Relaxed structures from a DFT study of gaseous BiMe3; name: trimethylbismuth

They can include metastable forms and fragments. An ion may have rearranged or come apart. Learned potentials proposed many of the starting structures.

The neutral form of BiMe3 (1 Bi, 3 C and 9 H atoms, singlet), relaxed in ωB97X-D3(BJ):
13
pbc="F F F"
Bi -0.416 0.338 -1.141
C -1.729 -0.596 0.402
H -1.141 -0.801 1.308
H -2.146 -1.538 0.018
H -2.556 0.084 0.651
C 0.467 1.785 0.308
H -0.267 2.566 0.553
H 1.357 2.259 -0.131
H 0.754 1.255 1.228
C 1.215 -1.152 -0.837
H 1.399 -1.28 0.239
H 0.925 -2.118 -1.274
H 2.137 -0.803 -1.324

The cation of BiMe3 (1 Bi, 3 C and 9 H atoms, charge +1, doublet), relaxed in ωB97X-D3(BJ):
13
pbc="F F F"
Bi -0.282 0.224 -0.762
C -1.878 -0.664 0.465
H -1.405 -0.92 1.426
H -2.253 -1.562 -0.041
H -2.675 0.077 0.604
C 0.508 1.95 0.35
H -0.296 2.683 0.487
H 1.345 2.379 -0.215
H 0.848 1.55 1.317
C 1.336 -1.259 -0.903
H 1.628 -1.48 0.136
H 0.952 -2.157 -1.402
H 2.172 -0.821 -1.461
